Relaxed point defects in Pb2Ti3O8 (C2/m)

Each is one defect in a periodic cell, named by the atoms that it adds and removes. Nearby atoms may have rearranged, and its site needn't be the most stable one. Unless it was free, the lattice is the bulk crystal's, which may come from another functional.

One interstitial As atom (AsO40Pb10Ti15, charge -1), loosely relaxed in r2SCAN+rVV10:
66
Lattice="-7.8605 -2.9997 4.7954 2.5994 -2.9997 9.6758 -6.1068 8.9991 -0.0283" pbc="T T T"
O -1.155 1.383 0.553
As -3.722 2.953 2.075
O -5.794 5.935 2.173
Ti -7.108 4.574 2.297
Ti -6.999 7.425 2.356
O -8.322 6.046 2.454
O -1.87 2.986 2.713
O -2.047 0.02 2.869
Pb -10.195 5.982 3.989
O -6.484 -1.638 4.241
O -6.695 1.631 4.166
O -6.752 4.395 4.182
O -0.478 -1.431 4.286
Ti -8.042 3.004 4.686
Pb -4.428 3.054 4.676
Ti -13.851 5.952 4.75
Ti -1.754 0.032 4.801
O -3.091 -1.305 5.273
O -2.912 1.422 5.333
O -9.165 1.566 5.336
O -9.285 4.287 5.294
O -2.81 4.556 5.357
Pb -5.531 0.034 5.487
Pb -5.7 5.967 5.568
Pb -11.629 2.762 5.74
O -7.456 3.03 6.614
O -7.382 -3.057 6.718
O -1.382 -0.05 6.755
O -7.509 6.005 6.939
O -7.275 -0.005 7.041
Ti -2.672 -1.566 7.176
Ti -8.521 -1.477 7.212
Ti -8.53 1.472 7.21
Ti -8.766 4.538 7.208
O -3.931 -3.03 7.303
Ti -2.526 1.558 7.262
O -3.784 3.023 7.422
O -3.962 0.005 7.597
O -9.917 2.934 7.691
O -3.816 5.969 7.709
Pb -5.793 -3.104 8.799
Pb -5.76 3.123 8.77
Pb 0.307 -0.091 8.936
O -8.333 4.42 9.034
O -8.141 -1.756 9.089
O -2.402 -1.416 9.059
O -2.321 1.298 9.12
O -8.08 1.744 9.056
Ti -3.709 -0.027 9.481
Ti -9.508 2.977 9.624
O -4.994 -1.367 10.085
O -4.978 1.367 10.059
O -10.881 4.276 10.122
O -4.738 4.665 10.148
Pb -7.273 -0.022 10.39
Pb -1.208 -2.818 10.59
O -3.332 -0.005 11.453
O -9.134 3.023 11.551
O -3.173 -2.974 11.82
Ti -4.393 -4.481 12.012
Ti -4.471 -1.607 12.002
O -9.113 -0.05 11.959
Ti -10.357 1.424 12.059
O -5.685 -3.076 12.173
O -5.787 -0.006 12.47
O -9.957 1.656 13.933

One interstitial As atom (AsO40Pb10Ti15, charge +1), loosely relaxed in r2SCAN+rVV10:
66
Lattice="-7.8605 -2.9997 4.7954 2.5994 -2.9997 9.6758 -6.1068 8.9991 -0.0283" pbc="T T T"
O -1.345 1.23 0.51
O -5.467 3.051 1.906
O -2.332 2.997 2.405
Ti -6.908 4.611 2.409
O -5.627 6.017 2.36
Ti -6.878 7.441 2.43
O -8.161 6.017 2.545
As -3.966 2.198 2.61
O -2.077 -0.033 2.903
Pb -10.113 6.1 3.928
O -6.62 -1.581 4.217
O -6.751 1.555 4.222
O -0.361 -1.292 4.328
O -6.639 4.338 4.285
Ti -8.085 3.022 4.665
Ti -1.737 0.058 4.834
O -9.344 1.672 5.208
Pb -4.696 2.957 5.222
O -9.303 4.37 5.209
O -3.009 -1.317 5.327
O -3.05 4.558 5.422
O -2.922 1.403 5.451
Pb -5.731 -0.045 5.573
Pb -11.647 3.023 5.582
Pb -5.619 6.069 5.615
O -7.637 2.977 6.635
O -7.434 -2.932 6.731
O -1.265 -0.043 6.749
O -7.599 0.024 6.928
O -7.508 5.953 6.996
Ti -8.838 1.497 7.107
Ti -2.645 -1.585 7.198
Ti -8.694 -1.518 7.157
Ti -8.772 4.551 7.196
O -3.931 -2.969 7.325
Ti -2.372 1.535 7.289
O -10.124 2.962 7.614
O -3.643 2.975 7.639
O -3.788 0.02 7.729
O -3.86 5.934 7.719
Pb -5.762 -2.956 8.837
Pb 0.264 -0.125 8.843
Pb -5.602 2.982 8.873
O -8.302 -1.576 9.049
O -8.435 1.614 8.982
O -8.505 4.34 9.009
O -2.176 -1.452 9.111
O -1.97 1.238 9.141
Ti -9.763 2.92 9.514
Ti -3.41 -0.031 9.575
O -11.057 4.279 10.086
O -4.751 -1.285 10.16
O -4.59 1.406 10.18
O -4.603 4.529 10.178
Pb -7.314 0.081 10.287
Pb -1.212 -3.115 10.464
O -9.23 3.041 11.463
O -3.212 -3.035 11.796
O -9.021 0.017 11.887
Ti -4.399 -4.505 11.969
Ti -4.535 -1.667 12.031
O -5.739 -3.045 12.098
Ti -10.305 1.442 12.08
O -5.613 0.031 12.422
O -9.873 1.77 13.914
Ti -11.35 2.98 14.387

One interstitial As atom (AsO40Pb10Ti15, charge +3), loosely relaxed in r2SCAN+rVV10:
66
Lattice="-7.8605 -2.9997 4.7954 2.5994 -2.9997 9.6758 -6.1068 8.9991 -0.0283" pbc="T T T"
O -1.357 1.241 0.512
O -5.726 3.008 1.921
Ti -0.901 1.483 2.397
O -5.683 6.006 2.374
O -2.2 2.949 2.52
Ti -6.956 4.562 2.517
Ti -6.918 7.436 2.536
O -8.206 6.006 2.591
O -2.146 -0.045 2.904
Pb -10.118 6.056 3.938
Pb -4.07 2.978 3.979
O -6.573 -1.541 4.249
O -6.58 1.617 4.267
O -6.538 4.333 4.35
O -0.436 -1.312 4.377
Ti -7.774 -2.894 4.76
Ti -1.804 0.048 4.819
Ti -7.828 2.949 4.793
O -3.084 -1.335 5.348
O -9.219 1.627 5.276
O -9.197 4.349 5.283
O -3.094 1.385 5.408
O -3.134 4.625 5.373
Pb -5.586 0.03 5.65
Pb -11.233 3.011 5.595
Pb -5.563 6.017 5.67
O -7.493 -2.991 6.731
O -1.357 -0.016 6.735
O -7.521 2.969 6.711
O -7.533 -0.029 7.003
O -7.508 5.98 7.022
Ti -2.661 -1.542 7.193
Ti -8.818 1.333 7.167
Ti -2.527 1.501 7.241
Ti -8.782 4.622 7.164
O -3.929 -2.991 7.38
O -10.064 2.969 7.647
O -3.832 -0.023 7.75
O -3.856 6.036 7.717
O -3.792 2.999 7.815
Pb -6.42 2.965 8.744
Pb -5.809 -2.921 8.833
Pb 0.315 -0.097 8.82
O -8.37 -1.608 9.095
O -2.175 -1.443 9.146
O -2.03 1.228 9.083
O -8.384 1.615 9.058
O -8.365 4.32 9.052
Ti -9.787 2.991 9.55
Ti -3.366 -0.096 9.663
As -3.493 3.01 9.673
O -4.571 1.585 10.12
O -10.975 4.37 10.09
O -4.585 4.419 10.107
O -4.825 -1.253 10.157
Pb -7.383 -0.011 10.408
Pb -1.261 -3.068 10.478
O -9.241 3.03 11.459
O -3.14 -2.965 11.832
O -9.216 0.013 11.809
Ti -4.406 -4.387 12.009
Ti -4.408 -1.525 12.029
Ti -10.369 1.537 12.015
O -5.662 -2.973 12.155
O -5.623 0.051 12.546
O -9.915 1.792 13.853

One interstitial As atom (AsO40Pb10Ti15, charge +5), loosely relaxed in r2SCAN+rVV10:
66
Lattice="-7.8605 -2.9997 4.7954 2.5994 -2.9997 9.6758 -6.1068 8.9991 -0.0283" pbc="T T T"
O -1.347 1.255 0.478
O -5.667 6.016 1.782
O -5.755 3.002 1.892
O -2.155 2.968 2.442
Ti -6.989 4.491 2.493
Ti -6.955 7.48 2.479
O -8.144 6.005 2.642
O -2.119 -0.077 2.881
Pb -4.086 2.971 3.873
Pb -10.038 6.025 3.953
O -6.393 4.392 4.245
O -6.495 -1.738 4.256
O -0.369 -1.351 4.287
O -6.481 1.653 4.267
Ti -7.845 -2.923 4.773
Ti -1.749 -0.002 4.825
Ti -7.707 2.993 4.87
O -9.065 1.669 5.278
O -9.037 4.409 5.326
O -2.985 -1.383 5.359
O -3.133 1.348 5.355
O -3.219 4.605 5.37
Pb -5.555 -0.05 5.621
Pb -11.083 3.04 5.569
Pb -5.526 6.028 5.744
O -7.509 -2.996 6.708
O -1.383 0.075 6.767
O -7.445 3.015 6.759
O -7.475 -0.036 7.028
Ti -2.656 1.517 7.132
Ti -8.726 -1.476 7.191
Ti -8.755 1.336 7.185
Ti -8.715 4.661 7.221
O -7.458 6.031 7.175
Ti -2.642 -1.52 7.25
O -3.888 -2.965 7.411
O -3.859 -0.003 7.731
O -10.028 2.982 7.653
O -3.858 5.997 7.722
O -3.943 2.981 7.834
Pb -5.812 -2.947 8.815
Pb -6.391 2.96 8.842
Pb 0.356 -0.02 8.861
O -8.379 -1.617 9.082
O -8.437 1.589 9.081
O -8.41 4.331 9.13
O -2.159 -1.254 9.169
O -2.342 1.626 9.237
Ti -9.764 3.004 9.541
As -3.506 2.998 9.647
Ti -3.521 -0.073 9.666
O -4.663 1.62 10.076
O -10.992 4.346 10.142
O -4.669 4.374 10.051
O -4.869 -1.261 10.182
Pb -1.26 -2.978 10.456
Pb -7.434 -0.023 10.458
O -9.278 2.926 11.508
O -3.135 -2.993 11.842
O -9.331 -0.005 11.77
Ti -10.482 1.514 11.916
Ti -4.392 -4.433 12.033
Ti -4.374 -1.567 12.079
O -5.631 -3.008 12.269
O -5.59 0.075 12.58
O -10.213 1.38 14.009

One interstitial As atom (AsO40Pb10Ti15, atomic moments summing to 0.7 μB), relaxed in r2SCAN+rVV10:
66
Lattice="-7.8605 -2.9997 4.7954 2.5994 -2.9997 9.6758 -6.1068 8.9991 -0.0283" pbc="T T T"
O -1.192 1.391 0.535
As -3.719 2.986 1.945
O -5.776 5.948 2.175
Ti -7.076 4.569 2.328
Ti -6.991 7.428 2.363
O -8.293 6.029 2.508
O -1.931 2.987 2.698
O -2.06 0.014 2.87
Pb -10.177 5.973 3.993
O -6.492 -1.666 4.24
O -6.626 1.628 4.193
O -6.656 4.367 4.214
O -0.454 -1.408 4.294
Pb -4.336 3.043 4.594
Ti -7.977 2.993 4.719
Ti -1.76 0.011 4.791
O -3.071 -1.332 5.285
O -2.957 1.392 5.32
O -9.145 1.573 5.322
O -9.216 4.306 5.293
O -2.889 4.591 5.335
Pb -5.548 -0.01 5.506
Pb -5.669 5.989 5.573
Pb -11.655 2.837 5.686
O -7.402 -3.034 6.713
O -7.438 3.006 6.653
O -1.391 -0.024 6.756
O -7.488 6.013 6.973
O -7.312 -0.01 7.051
Ti -2.653 -1.569 7.193
Ti -8.546 -1.481 7.219
Ti -8.548 1.472 7.217
Ti -8.75 4.549 7.202
O -3.914 -3.03 7.312
Ti -2.549 1.551 7.259
O -3.86 3.014 7.319
O -3.972 -0.005 7.617
O -9.92 2.95 7.675
O -3.847 5.984 7.704
Pb -5.78 -3.095 8.801
Pb -5.768 3.09 8.79
Pb 0.385 -0.063 8.854
O -8.321 4.398 9.042
O -8.176 -1.728 9.091
O -2.384 -1.397 9.076
O -2.359 1.339 9.12
O -8.13 1.711 9.07
Ti -3.718 -0.033 9.492
Ti -9.53 2.995 9.6
O -4.982 -1.366 10.117
O -4.972 1.352 10.108
O -10.878 4.299 10.123
O -4.766 4.659 10.165
Pb -7.295 -0.02 10.423
Pb -1.194 -2.864 10.543
O -3.278 -0.014 11.483
O -9.173 2.997 11.544
O -3.155 -2.989 11.832
O -9.17 -0.037 11.941
Ti -4.371 -4.492 12.018
Ti -4.434 -1.602 12.023
Ti -10.414 1.433 12.048
O -5.667 -3.065 12.194
O -5.736 -0.013 12.506
O -10.037 1.625 13.916
Ti -11.304 2.968 14.421

One interstitial As atom (AsO40Pb10Ti15, charge +2, atomic moments summing to 0.7 μB), loosely relaxed in r2SCAN+rVV10:
66
Lattice="-7.8605 -2.9997 4.7954 2.5994 -2.9997 9.6758 -6.1068 8.9991 -0.0283" pbc="T T T"
O -1.356 1.248 0.492
O -5.374 3.071 1.935
O -2.41 3.001 2.359
Ti -6.898 4.632 2.433
O -5.631 6.046 2.354
Ti -6.894 7.455 2.42
O -8.165 6.011 2.551
As -3.964 2.22 2.669
O -2.106 -0.019 2.889
Pb -10.104 6.074 3.939
O -6.62 -1.605 4.209
O -6.718 1.554 4.235
O -0.391 -1.271 4.313
O -6.614 4.342 4.303
Ti -8.058 3.011 4.66
Ti -1.767 0.066 4.818
O -9.325 1.683 5.216
O -9.256 4.375 5.237
O -3.015 -1.335 5.338
Pb -4.699 2.98 5.319
O -2.973 1.395 5.432
O -3.083 4.577 5.399
Pb -5.741 -0.08 5.572
Pb -11.641 3.027 5.592
Pb -5.613 6.118 5.595
O -7.589 2.952 6.647
O -7.456 -2.935 6.716
O -1.283 -0.023 6.736
O -7.627 0.014 6.918
O -7.485 5.96 7.014
Ti -8.703 -1.541 7.143
Ti -8.796 1.516 7.1
Ti -2.627 -1.583 7.198
Ti -8.75 4.559 7.188
Ti -2.396 1.526 7.279
O -3.903 -2.978 7.365
O -10.089 2.991 7.61
O -3.717 2.972 7.573
O -3.787 0.008 7.747
O -3.871 5.944 7.696
Pb -5.747 -2.939 8.842
Pb 0.267 -0.099 8.83
Pb -5.609 2.926 8.924
O -8.345 -1.564 9.039
O -8.471 1.573 8.981
O -8.429 4.297 9.019
O -2.126 -1.432 9.125
O -1.979 1.269 9.123
Ti -9.774 2.912 9.505
Ti -3.381 -0.028 9.579
Ti -3.534 5.984 9.565
O -11.021 4.303 10.069
O -4.699 -1.292 10.179
O -4.544 1.391 10.216
O -4.674 4.55 10.168
Pb -7.345 0.062 10.297
Pb -1.251 -3.168 10.395
O -9.233 3.019 11.462
O -3.188 -3.041 11.803
O -9.065 0.017 11.868
Ti -4.375 -4.507 11.967
Ti -4.525 -1.675 12.042
O -5.72 -3.049 12.096
Ti -10.319 1.456 12.077
O -5.585 0.024 12.431
O -9.935 1.732 13.907

One interstitial As atom (AsO40Pb10Ti15, charge +4, atomic moments summing to 0.9 μB), loosely relaxed in r2SCAN+rVV10:
66
Lattice="-7.8605 -2.9997 4.7954 2.5994 -2.9997 9.6758 -6.1068 8.9991 -0.0283" pbc="T T T"
O -1.346 1.277 0.477
O -5.7 6.014 1.828
O -5.754 2.999 1.893
O -2.155 2.975 2.468
Ti -7.002 4.512 2.474
Ti -6.972 7.473 2.469
O -8.187 6.003 2.625
O -2.132 -0.033 2.886
Pb -4.07 2.967 3.895
Pb -10.064 6.023 3.96
O -6.505 -1.714 4.257
O -0.372 -1.35 4.3
O -6.494 1.645 4.277
O -6.422 4.387 4.264
Ti -7.853 -2.923 4.772
Ti -1.749 -0.002 4.822
Ti -7.707 3.004 4.847
O -3.128 1.347 5.343
O -9.09 1.668 5.288
O -9.072 4.394 5.327
O -3.004 -1.386 5.353
O -3.19 4.613 5.353
Pb -5.547 -0.046 5.625
Pb -11.07 3.028 5.594
Pb -5.541 6.037 5.721
O -7.507 -2.987 6.706
O -1.374 0.033 6.761
O -7.453 3.012 6.751
O -7.472 -0.032 7.027
Ti -2.637 1.526 7.146
O -7.457 6.023 7.15
Ti -8.737 -1.489 7.201
Ti -2.633 -1.512 7.241
Ti -8.745 1.333 7.183
Ti -8.724 4.663 7.225
O -3.893 -2.971 7.41
O -3.86 -0.013 7.731
O -10.021 2.986 7.66
O -3.858 5.998 7.721
O -3.913 2.985 7.787
Pb -5.819 -2.951 8.81
Pb 0.352 -0.017 8.848
Pb -6.408 2.97 8.816
O -8.356 -1.616 9.087
O -8.403 1.604 9.081
O -8.386 4.332 9.123
O -2.16 -1.279 9.169
O -2.328 1.591 9.216
Ti -9.767 2.996 9.562
As -3.505 2.997 9.642
Ti -3.509 -0.073 9.666
O -4.682 1.585 10.093
O -10.979 4.355 10.133
O -4.68 4.407 10.072
O -4.859 -1.282 10.181
Pb -7.41 -0.021 10.449
Pb -1.258 -2.981 10.473
O -9.269 2.946 11.504
O -9.285 -0.004 11.784
O -3.132 -2.992 11.856
Ti -10.468 1.49 11.937
Ti -4.384 -4.437 12.041
Ti -4.383 -1.558 12.072
O -5.635 -3.006 12.256
O -5.602 0.052 12.582
O -10.191 1.416 13.992

One interstitial As atom (AsO40Pb10Ti15, charge +5), loosely relaxed in HSE06:
66
Lattice="-7.8605 -2.9997 4.7954 2.5994 -2.9997 9.6758 -6.1068 8.9991 -0.0283" pbc="T T T"
O -1.339 1.245 0.478
O -5.666 6.02 1.779
O -5.754 3 1.895
O -2.144 2.967 2.453
Ti -6.981 4.483 2.498
Ti -6.945 7.484 2.482
O -8.114 6.004 2.656
O -2.11 -0.086 2.884
Pb -4.069 2.967 3.885
Pb -9.989 6.025 3.964
O -6.397 4.384 4.243
O -6.519 -1.743 4.251
O -0.372 -1.341 4.276
O -6.502 1.651 4.267
Ti -1.752 0 4.822
Ti -7.717 2.991 4.873
O -9.073 1.672 5.288
O -9.035 4.41 5.337
O -2.969 -1.382 5.365
O -3.133 1.341 5.366
O -3.214 4.616 5.373
Pb -5.589 -0.059 5.607
Pb -11.09 3.048 5.591
Pb -5.542 6.034 5.732
O -7.52 -2.992 6.701
O -7.448 3.012 6.745
O -1.394 0.085 6.758
O -7.499 -0.038 7.013
Ti -2.666 1.515 7.13
Ti -8.728 -1.483 7.191
Ti -2.638 -1.515 7.247
Ti -8.764 1.335 7.188
Ti -8.708 4.664 7.223
O -7.468 6.031 7.163
O -3.866 -2.961 7.426
O -3.845 -0.007 7.736
O -10.025 2.986 7.666
O -3.857 5.998 7.719
O -3.947 2.977 7.834
Pb -5.776 -2.939 8.831
Pb -6.383 2.95 8.82
Pb 0.388 -0.021 8.872
O -8.396 -1.619 9.072
O -8.437 1.589 9.074
O -8.4 4.327 9.123
O -2.166 -1.244 9.165
O -2.343 1.632 9.239
Ti -9.755 3.007 9.537
As -3.507 2.999 9.644
Ti -3.513 -0.067 9.671
O -4.653 1.622 10.082
O -10.97 4.349 10.144
O -4.668 4.366 10.051
O -4.846 -1.257 10.188
Pb -1.293 -2.976 10.446
Pb -7.483 -0.026 10.444
O -9.294 2.915 11.504
O -3.152 -2.992 11.846
O -9.358 -0.005 11.754
Ti -10.491 1.516 11.913
Ti -4.391 -4.434 12.034
Ti -4.374 -1.564 12.08
O -5.614 -3.007 12.269
O -5.578 0.084 12.583
O -10.22 1.377 14.004
Ti -5.253 -5.932 14.442

One interstitial As atom (AsO40Pb10Ti15, charge +4, atomic moments summing to 0.9 μB), loosely relaxed in HSE06:
66
Lattice="-7.8605 -2.9997 4.7954 2.5994 -2.9997 9.6758 -6.1068 8.9991 -0.0283" pbc="T T T"
O -1.356 1.24 0.469
O -5.672 5.97 1.754
O -5.759 2.973 1.892
Ti -0.904 1.49 2.415
O -2.149 2.992 2.442
Ti -6.963 7.458 2.419
Ti -6.987 4.502 2.491
O -8.165 5.958 2.641
O -2.153 0.042 2.934
Pb -4.047 2.956 3.895
Pb -10.008 6.025 3.986
O -6.408 4.384 4.237
O -6.532 -1.73 4.253
O -6.5 1.647 4.274
O -0.335 -1.293 4.387
Ti -7.852 -2.929 4.782
Ti -1.674 -0.062 4.78
Ti -7.711 2.992 4.869
O -9.076 1.68 5.28
O -9.037 4.409 5.338
O -2.979 -1.377 5.371
O -3.167 1.372 5.391
O -3.186 4.609 5.368
Pb -5.582 -0.064 5.612
Pb -11.088 3.038 5.597
Pb -5.551 6.031 5.726
O -7.513 -2.954 6.703
O -7.443 3.011 6.741
O -1.401 0.071 6.786
O -7.498 -0.022 7.01
Ti -2.656 1.503 7.102
Ti -2.631 -1.498 7.236
Ti -8.739 1.328 7.178
Ti -8.723 4.683 7.227
O -7.465 6.032 7.159
O -3.873 -2.964 7.424
O -3.849 -0.024 7.736
O -10.03 3.015 7.669
O -3.845 5.999 7.723
O -3.939 2.97 7.822
Pb -5.807 -2.95 8.828
Pb -6.378 2.958 8.811
Pb 0.368 -0.023 8.865
O -8.365 -1.587 9.084
O -8.433 1.603 9.067
O -8.389 4.329 9.125
O -2.165 -1.26 9.177
O -2.331 1.614 9.237
Ti -9.758 3.016 9.531
As -3.49 2.975 9.621
Ti -3.514 -0.08 9.674
O -4.653 4.345 10.028
O -4.657 1.598 10.061
O -10.973 4.348 10.144
O -4.852 -1.27 10.187
Pb -1.289 -2.979 10.465
Pb -7.472 -0.003 10.451
O -9.292 2.922 11.506
O -3.152 -2.995 11.849
O -9.342 0.003 11.756
Ti -10.476 1.516 11.914
Ti -4.404 -4.43 12.039
Ti -4.377 -1.559 12.079
O -5.627 -3.01 12.269
O -5.573 0.065 12.584
O -10.206 1.379 14

One interstitial As atom (AsO40Pb10Ti15, charge +3), loosely relaxed in HSE06:
66
Lattice="-7.8605 -2.9997 4.7954 2.5994 -2.9997 9.6758 -6.1068 8.9991 -0.0283" pbc="T T T"
O -1.346 1.243 0.514
O -5.729 3.003 1.917
Ti -0.904 1.482 2.389
O -5.683 6.003 2.402
O -2.197 2.952 2.531
Ti -6.937 4.559 2.527
Ti -6.899 7.431 2.539
O -8.173 6.001 2.6
O -2.133 -0.043 2.909
Pb -10.077 6.053 3.938
Pb -4.041 2.973 3.997
O -6.586 -1.542 4.251
O -6.604 1.618 4.268
O -0.448 -1.315 4.371
O -6.549 4.329 4.351
Ti -7.773 -2.889 4.755
Ti -1.811 0.051 4.81
Ti -7.84 2.947 4.787
O -9.229 1.63 5.286
O -9.202 4.351 5.295
O -3.077 -1.338 5.358
O -3.082 1.379 5.412
O -3.116 4.632 5.371
Pb -5.618 0.03 5.636
Pb -11.254 3.016 5.609
Pb -5.586 6.02 5.66
O -7.506 -2.987 6.728
O -1.37 -0.015 6.729
O -7.531 2.967 6.704
O -7.55 -0.025 6.991
O -7.524 5.981 7.008
Ti -2.674 -1.543 7.188
Ti -8.83 1.328 7.164
Ti -2.519 1.49 7.243
Ti -8.783 4.626 7.159
O -3.92 -2.993 7.395
O -10.06 2.97 7.66
O -3.843 6.041 7.721
O -3.821 -0.026 7.755
O -3.787 2.997 7.823
Pb -6.438 2.955 8.725
Pb -5.787 -2.914 8.848
Pb 0.338 -0.097 8.824
O -8.381 1.617 9.048
O -8.354 4.314 9.043
O -8.385 -1.611 9.083
O -2.184 -1.438 9.146
O -2.023 1.224 9.074
Ti -9.789 2.992 9.551
Ti -3.357 -0.094 9.661
As -3.492 3.01 9.663
O -4.559 1.594 10.122
O -10.955 4.376 10.094
O -4.578 4.409 10.105
O -4.805 -1.254 10.163
Pb -7.42 -0.016 10.396
Pb -1.29 -3.072 10.475
O -9.246 3.024 11.459
O -3.154 -2.966 11.833
O -9.234 0.014 11.8
Ti -4.411 -4.378 12.009
Ti -4.406 -1.518 12.025
Ti -10.356 1.553 12.02
O -5.649 -2.973 12.154
O -5.612 0.048 12.554
O -9.913 1.801 13.843

One interstitial As atom (AsO40Pb10Ti15, charge +2, atomic moments summing to 0.6 μB), loosely relaxed in HSE06:
66
Lattice="-7.8605 -2.9997 4.7954 2.5994 -2.9997 9.6758 -6.1068 8.9991 -0.0283" pbc="T T T"
O -1.355 1.234 0.495
O -5.345 3.089 1.921
O -2.412 2.998 2.335
Ti -6.895 4.635 2.438
O -5.645 6.054 2.354
Ti -6.892 7.457 2.428
O -8.147 6.008 2.555
As -3.963 2.221 2.661
O -2.099 -0.022 2.896
Pb -10.067 6.077 3.954
O -6.638 -1.606 4.206
O -6.729 1.554 4.228
O -0.4 -1.272 4.313
O -6.617 4.341 4.297
Ti -8.058 3.014 4.655
Ti -1.767 0.066 4.817
O -9.322 1.695 5.216
O -9.245 4.378 5.244
O -3.007 -1.333 5.35
Pb -4.657 2.975 5.308
O -2.963 1.385 5.445
O -3.077 4.588 5.409
Pb -5.792 -0.075 5.556
Pb -11.657 3.022 5.593
Pb -5.648 6.108 5.58
O -7.601 2.944 6.643
O -7.468 -2.929 6.719
O -1.288 -0.022 6.732
O -7.652 0.013 6.915
O -7.501 5.96 7.006
Ti -8.704 -1.551 7.136
Ti -8.794 1.526 7.096
Ti -2.628 -1.585 7.196
Ti -8.746 4.561 7.197
Ti -2.391 1.525 7.277
O -3.888 -2.979 7.377
O -10.088 2.993 7.611
O -3.709 2.972 7.565
O -3.864 5.943 7.703
O -3.775 0.008 7.763
Pb 0.281 -0.099 8.848
Pb -5.707 -2.931 8.862
Pb -5.572 2.916 8.944
O -8.362 -1.561 9.034
O -8.493 1.571 8.973
O -8.439 4.295 9.013
O -2.12 -1.429 9.115
O -1.975 1.272 9.11
Ti -9.779 2.911 9.503
Ti -3.369 -0.029 9.576
Ti -3.541 5.984 9.563
O -11.015 4.302 10.075
O -4.669 -1.296 10.19
O -4.519 1.387 10.228
O -4.66 4.546 10.177
Pb -7.385 0.071 10.272
Pb -1.286 -3.167 10.399
O -9.248 3.023 11.462
O -3.204 -3.05 11.81
O -9.079 0.019 11.854
Ti -4.375 -4.508 11.969
Ti -4.537 -1.687 12.042
O -5.719 -3.046 12.094
Ti -10.317 1.46 12.081
O -5.574 0.023 12.438
O -9.944 1.731 13.898

One interstitial As atom (AsO40Pb10Ti15, charge +1), loosely relaxed in HSE06:
66
Lattice="-7.8605 -2.9997 4.7954 2.5994 -2.9997 9.6758 -6.1068 8.9991 -0.0283" pbc="T T T"
O -1.344 1.217 0.515
O -5.433 3.079 1.893
O -2.337 2.996 2.379
Ti -6.897 4.617 2.414
O -5.637 6.027 2.359
Ti -6.874 7.444 2.437
As -3.971 2.205 2.614
O -8.14 6.017 2.551
O -2.071 -0.037 2.911
Pb -10.079 6.098 3.939
O -6.635 -1.581 4.215
O -6.763 1.556 4.219
O -0.368 -1.293 4.329
O -6.64 4.336 4.28
Ti -8.087 3.027 4.659
Ti -1.735 0.055 4.841
O -9.341 1.684 5.206
Pb -4.659 2.951 5.188
O -9.293 4.371 5.21
O -2.998 -1.32 5.339
O -3.051 4.569 5.43
O -2.916 1.389 5.465
Pb -5.788 -0.038 5.561
Pb -11.653 3.021 5.581
Pb -5.65 6.054 5.6
O -7.655 2.967 6.63
O -7.444 -2.924 6.734
O -1.267 -0.043 6.745
O -7.625 0.02 6.928
O -7.521 5.95 6.989
Ti -8.844 1.5 7.103
Ti -2.647 -1.594 7.199
Ti -8.7 -1.53 7.151
Ti -8.765 4.55 7.205
O -3.918 -2.97 7.343
Ti -2.372 1.531 7.287
O -10.124 2.961 7.616
O -3.638 2.976 7.623
O -3.775 0.018 7.746
O -3.853 5.934 7.727
Pb -5.731 -2.952 8.854
Pb 0.272 -0.124 8.865
Pb -5.561 2.975 8.897
O -8.323 -1.573 9.045
O -8.467 1.606 8.972
O -8.513 4.328 8.998
O -2.168 -1.445 9.103
O -1.965 1.243 9.126
Ti -9.772 2.918 9.512
Ti -3.394 -0.03 9.575
O -11.048 4.283 10.091
O -4.719 -1.289 10.173
O -4.564 1.404 10.193
O -4.586 4.529 10.188
Pb -7.355 0.091 10.264
Pb -1.232 -3.098 10.474
O -9.241 3.046 11.459
O -3.228 -3.042 11.806
O -9.044 0.021 11.868
Ti -4.39 -4.51 11.969
Ti -4.548 -1.675 12.033
O -5.733 -3.042 12.097
Ti -10.31 1.449 12.077
O -5.602 0.031 12.426
O -9.884 1.767 13.902
Ti -11.35 2.982 14.384

One interstitial As atom (AsO40Pb10Ti15, atomic moments summing to 0.7 μB), loosely relaxed in HSE06:
66
Lattice="-7.8605 -2.9997 4.7954 2.5994 -2.9997 9.6758 -6.1068 8.9991 -0.0283" pbc="T T T"
O -1.188 1.377 0.541
As -3.725 2.992 1.924
O -5.785 5.951 2.175
Ti -7.063 4.567 2.33
Ti -6.997 7.425 2.361
O -8.275 6.019 2.515
O -1.943 2.985 2.654
O -2.061 0.009 2.883
Pb -10.151 5.976 4.006
O -6.505 -1.657 4.241
O -6.635 1.632 4.189
O -6.658 4.361 4.206
O -0.465 -1.409 4.285
Pb -4.282 3.039 4.597
Ti -7.976 2.998 4.718
Ti -13.898 5.964 4.745
Ti -1.761 0.006 4.796
O -3.066 -1.331 5.294
O -2.948 1.383 5.325
O -9.136 1.583 5.324
O -9.202 4.311 5.297
O -2.882 4.597 5.344
Pb -5.593 -0.001 5.505
Pb -5.702 5.986 5.556
Pb -11.667 2.825 5.686
O -7.419 -3.035 6.713
O -7.453 2.999 6.651
O -1.399 -0.027 6.753
O -7.347 -0.015 7.04
O -7.502 6.009 6.967
Ti -2.65 -1.569 7.198
Ti -8.56 -1.492 7.217
Ti -8.558 1.476 7.217
Ti -8.752 4.546 7.21
O -3.899 -3.031 7.329
Ti -2.549 1.551 7.258
O -3.848 3.017 7.312
O -3.962 -0.006 7.627
O -9.918 2.949 7.683
O -3.834 5.987 7.713
Pb -5.759 -3.091 8.812
Pb -5.745 3.092 8.8
Pb 0.42 -0.065 8.876
O -8.33 4.387 9.036
O -8.198 -1.72 9.082
O -2.388 -1.393 9.069
O -2.359 1.336 9.107
O -8.154 1.699 9.063
Ti -3.714 -0.031 9.486
Ti -9.533 2.998 9.604
O -4.96 -1.366 10.12
O -4.95 1.354 10.112
O -10.868 4.307 10.13
O -4.757 4.656 10.167
Pb -7.303 -0.023 10.42
Pb -1.222 -2.85 10.54
O -3.275 -0.017 11.473
O -9.183 3.004 11.543
O -3.165 -2.985 11.836
O -9.182 -0.039 11.93
Ti -4.371 -4.49 12.02
Ti -4.428 -1.601 12.027
Ti -10.409 1.437 12.053
O -5.652 -3.057 12.203
O -5.72 -0.01 12.508
O -10.042 1.632 13.907
